Relaxed surfaces of HgTe (P3221)

Miller indices refer to the conventional cell with roughly a = 4.7 Å, c = 10.4 Å. A slab's termination, or an adsorbate's site, needn't be the most stable one. Unless it was free, the lattice is the bulk crystal's, which may come from another functional.

A (10-10) slab (9 Hg and 9 Te atoms), relaxed in r2SCAN:
18
Lattice="4.6761 0 0 0 10.3895 0 0 0 26.4964" pbc="T T F"
Te 3.512 1.865 7.059
Hg 1.594 0.284 8.094
Te 0.024 8.734 9.098
Hg 3.596 3.415 9.229
Hg 1.705 7.035 10.339
Te 1.203 1.724 11.205
Te 3.553 5.248 11.18
Hg 3.995 10.298 11.917
Hg 1.404 3.463 13.248
Te 2.31 8.658 13.248
Hg 3.995 7.018 14.58
Te 3.553 1.679 15.317
Te 1.203 5.202 15.291
Hg 1.705 10.281 16.158
Hg 3.596 3.512 17.267
Te 0.024 8.582 17.399
Hg 1.594 6.642 18.403
Te 3.512 5.062 19.438

A (10-10) slab with CO added as an adsorbate (1 C, 18 Hg, 1 O and 18 Te atoms), relaxed in r2SCAN with the first 20 atoms held:
38
Lattice="9.3522 0 0 0 10.3895 0 0 0 26.4964" pbc="T T F"
Te 3.512 1.865 5.809
Te 8.188 1.865 5.809
Hg 1.594 0.284 6.844
Hg 6.271 0.284 6.844
Te 0.024 8.734 7.848
Te 4.7 8.734 7.848
Hg 3.596 3.415 7.979
Hg 8.272 3.415 7.979
Hg 1.705 7.035 9.089
Hg 6.381 7.035 9.089
Te 3.553 5.248 9.93
Te 8.23 5.248 9.93
Te 1.203 1.724 9.955
Te 5.879 1.724 9.955
Hg 3.995 10.298 10.667
Hg 8.672 10.298 10.667
Hg 1.404 3.463 11.998
Hg 6.08 3.463 11.998
Te 2.31 8.658 11.998
Te 6.987 8.658 11.998
Hg 3.999 7.01 13.311
Hg 8.682 7.018 13.308
Te 1.201 5.204 14.04
Te 5.875 5.2 14.044
Te 3.548 1.675 14.059
Te 8.223 1.683 14.074
Hg 1.702 10.289 14.919
Hg 6.364 10.306 14.926
Hg 3.627 3.505 16.013
Hg 8.272 3.519 16.021
Te 0.026 8.586 16.156
Te 4.699 8.584 16.157
Hg 1.617 6.655 17.142
Hg 6.288 6.657 17.154
C 5.817 1.76 17.987
Te 3.52 5.061 18.18
Te 8.203 5.075 18.189
O 5.851 1.379 19.046

A (01-12) slab (15 Hg and 15 Te atoms), relaxed in r2SCAN+rVV10:
30
Lattice="4.5579 0 0 0 12.9643 0 0 0 28.8458" pbc="T T F"
Te 1.333 0.105 7.446
Te 0.084 9.218 7.922
Hg 2.929 7.144 8.295
Hg 1.679 2.588 8.491
Te 0.977 5.257 8.45
Hg 3.682 11.964 8.787
Hg 1.226 8.987 10.469
Te 3.678 2.538 10.734
Hg 4.057 5.221 11.244
Te 2.296 11.656 11.237
Te 3.433 7.814 11.863
Hg 1.702 1.602 12.372
Hg 3.918 11.017 13.327
Te 1.283 4.9 13.787
Te 0.009 1.044 14.423
Hg 1.492 7.526 14.423
Te 1.283 10.152 15.059
Hg 3.918 4.036 15.519
Hg 1.702 0.486 16.474
Te 3.433 7.238 16.982
Te 2.296 3.396 17.609
Hg 4.057 9.832 17.602
Te 3.678 12.515 18.112
Hg 1.226 6.066 18.377
Hg 3.682 3.089 20.059
Te 0.977 9.795 20.395
Hg 1.679 12.465 20.354
Hg 2.929 7.908 20.551
Te 0.084 5.835 20.923
Te 1.333 1.983 21.4

A (0001) slab (12 Hg and 12 Te atoms), relaxed in r2SCAN+rVV10 with the first 14 atoms held:
24
Lattice="4.5579 0 0 0 7.8945 0 0 0 34.827" pbc="T T F"
Te 3.488 1.853 12.272
Te 1.209 5.8 12.272
Hg 1.51 2.615 13.986
Hg 3.789 6.563 13.986
Te 2.14 0 15.7
Te 4.419 3.947 15.7
Hg 3.789 1.332 17.414
Hg 1.51 5.279 17.414
Te 1.209 2.094 19.127
Te 3.488 6.041 19.127
Hg 1.538 0 20.841
Hg 3.817 3.947 20.841
Te 3.488 1.853 22.555
Te 1.209 5.8 22.555
Hg 1.672 3.574 8.432
Te 0.32 1.304 8.452
Te 3.304 5.679 8.625
Hg 1.61 0.001 10.455
Hg 3.836 4.099 10.781
Hg 1.396 2.759 24.074
Hg 4.007 6.645 24.454
Te 2.229 7.669 26.21
Te 0.704 4.096 26.348
Hg 3.533 2.074 26.493

A (11-24) slab (21 Hg and 21 Te atoms), relaxed in r2SCAN+rVV10 with the first 16 atoms held:
42
Lattice="7.8945 0 0 0 13.7422 0 0 0 25.6082" pbc="T T F"
Te 6.041 12.253 10.863
Te 0 7.558 10.991
Hg 6.563 5.182 11.088
Te 5.8 2.587 11.432
Hg 5.279 9.259 11.657
Hg 3.947 13.317 12.246
Te 2.094 10.741 12.568
Te 3.947 6.047 12.697
Hg 2.615 3.67 12.794
Te 1.853 1.076 13.137
Hg 1.332 7.747 13.362
Hg 0 11.805 13.951
Te 6.041 9.229 14.274
Te 0 4.535 14.402
Hg 6.563 2.159 14.499
Te 5.8 13.306 14.842
Te 5.987 1.661 7.036
Te 0.161 10.604 7.494
Te 5.758 5.785 7.985
Hg 6.711 8.31 8.038
Hg 6.578 12.958 8.149
Hg 7.609 3.657 8.164
Te 1.976 0.071 8.918
Hg 4.071 1.968 9.068
Te 3.925 9.176 9.271
Hg 2.878 6.672 9.439
Te 2.084 4.067 9.545
Hg 1.507 10.99 9.905
Hg 0.107 1.011 10.71
Hg 5.439 6.235 15.027
Hg 4.139 10.455 15.842
Hg 2.266 4.926 16.121
Te 2.077 7.75 16.057
Hg 2.448 0.662 16.254
Te 4.016 2.883 16.48
Te 1.865 11.764 16.574
Hg 7.609 8.547 17.222
Hg 6.815 3.702 17.709
Hg 6.797 12.89 17.677
Te 5.785 6.22 17.76
Te 0.263 1.445 18.308
Te 5.902 10.376 18.321

A (10-13) slab (30 Hg and 30 Te atoms), relaxed in r2SCAN+rVV10 with the first 24 atoms held:
60
Lattice="9.1157 0 0 2.2789 15.6836 0 0 0 27.2007" pbc="T T F"
Te 3.488 6.467 11.354
Te 8.046 6.467 11.354
Hg 1.538 8.99 11.433
Hg 6.096 8.99 11.433
Te 3.488 11.513 11.512
Te 8.046 11.513 11.512
Hg 6.068 13.213 12.306
Hg 10.626 13.213 12.306
Te 4.419 15.342 12.727
Te 8.977 15.342 12.727
Hg 3.789 1.788 13.148
Hg 8.347 1.788 13.148
Te 1.209 3.487 13.942
Te 5.767 3.487 13.942
Hg 3.817 6.01 14.021
Hg 8.375 6.01 14.021
Te 5.767 8.533 14.1
Te 10.325 8.533 14.1
Hg 3.789 10.232 14.894
Hg 8.347 10.232 14.894
Te 2.14 12.362 15.315
Te 6.698 12.362 15.315
Hg 3.789 14.491 15.736
Hg 8.347 14.491 15.736
Te 6.709 5.85 7.234
Te 2.337 5.746 7.446
Hg 8.997 7.146 7.926
Hg 3.889 7.788 8.269
Hg 7.84 3.775 8.418
Te 5.915 14.588 8.441
Te 10.357 14.672 8.442
Te 5.967 9.467 8.73
Te 10.362 9.492 8.739
Hg 5.154 12.113 9.251
Hg 9.604 12.196 9.261
Hg 3.674 15.441 9.81
Hg 5.994 0.183 9.868
Te 4.559 2.581 10.088
Hg 1.939 4.587 10.075
Te 9.348 2.444 10.181
Hg 6.028 4.727 10.835
Te 3.441 0.608 16.438
Te 8.045 0.563 16.362
Hg 1.404 3.229 16.633
Hg 6.216 3.151 16.638
Te 3.465 5.564 16.727
Te 8.025 5.637 16.718
Hg 1.732 7.57 17.272
Hg 6.274 7.62 17.274
Te 4.493 9.478 17.988
Te 9.104 9.474 17.974
Hg 6.052 11.731 18.291
Hg 10.612 11.774 18.298
Hg 7.319 15.421 18.577
Hg 2.673 15.552 18.67
Te 5.982 2.442 19.323
Te 0.722 2.716 19.271
Hg 3.361 2.726 19.459
Te 8.057 13.053 19.599
Te 3.495 13.156 19.57

A (12-33) slab (24 Hg and 24 Te atoms), relaxed in r2SCAN+rVV10 with the first 19 atoms held:
48
Lattice="11.2483 0 0 0.9234 12.0236 0 0 0 26.0964" pbc="T T F"
Hg 6.516 7.545 10.898
Te 4.281 0.941 11.234
Te 0.77 3.096 11.401
Hg 10.585 8.981 11.376
Hg 3.382 10.409 11.804
Te 8.884 6.987 12.127
Hg 7.439 11.793 12.265
Te 5.204 5.189 12.602
Hg 10.585 1.206 12.744
Te 1.693 7.345 12.769
Hg 3.382 2.634 13.172
Te 9.808 11.236 13.495
Hg 7.439 4.018 13.633
Te 6.128 9.438 13.97
Hg 11.508 5.455 14.112
Te 2.617 11.593 14.137
Hg 4.306 6.883 14.54
Te 9.808 3.461 14.863
Hg 8.363 8.267 15.001
Te 4.177 11.791 6.345
Te 10.537 1.652 6.974
Hg 2.03 11.442 7.868
Hg 5.888 10.995 8.179
Te 3.396 4.556 8.415
Te 11.103 6.582 8.395
Hg 1.136 2.904 8.547
Hg 8.801 0.633 8.807
Te 8.153 10.522 9.527
Hg 5.449 3.364 9.683
Hg 9.715 4.829 9.834
Te 4.284 8.658 9.843
Hg 2.024 6.401 10.153
Te 12.093 11.022 10.317
Te 7.966 2.885 10.654
Hg 5.172 11.695 15.308
Te 2.754 3.66 15.629
Hg 1.392 9.735 15.857
Hg 8.56 0.239 16.128
Te 10.662 7.811 16.32
Hg 5.647 3.623 16.552
Hg 0.967 2.024 16.936
Te 3.533 7.97 16.94
Te 5.98 0.927 17.01
Te 6.857 5.968 17.094
Hg 9.294 4.913 17.574
Hg 1.78 6.09 17.732
Te 11.71 11.898 17.74
Te 11.538 4.227 18.964
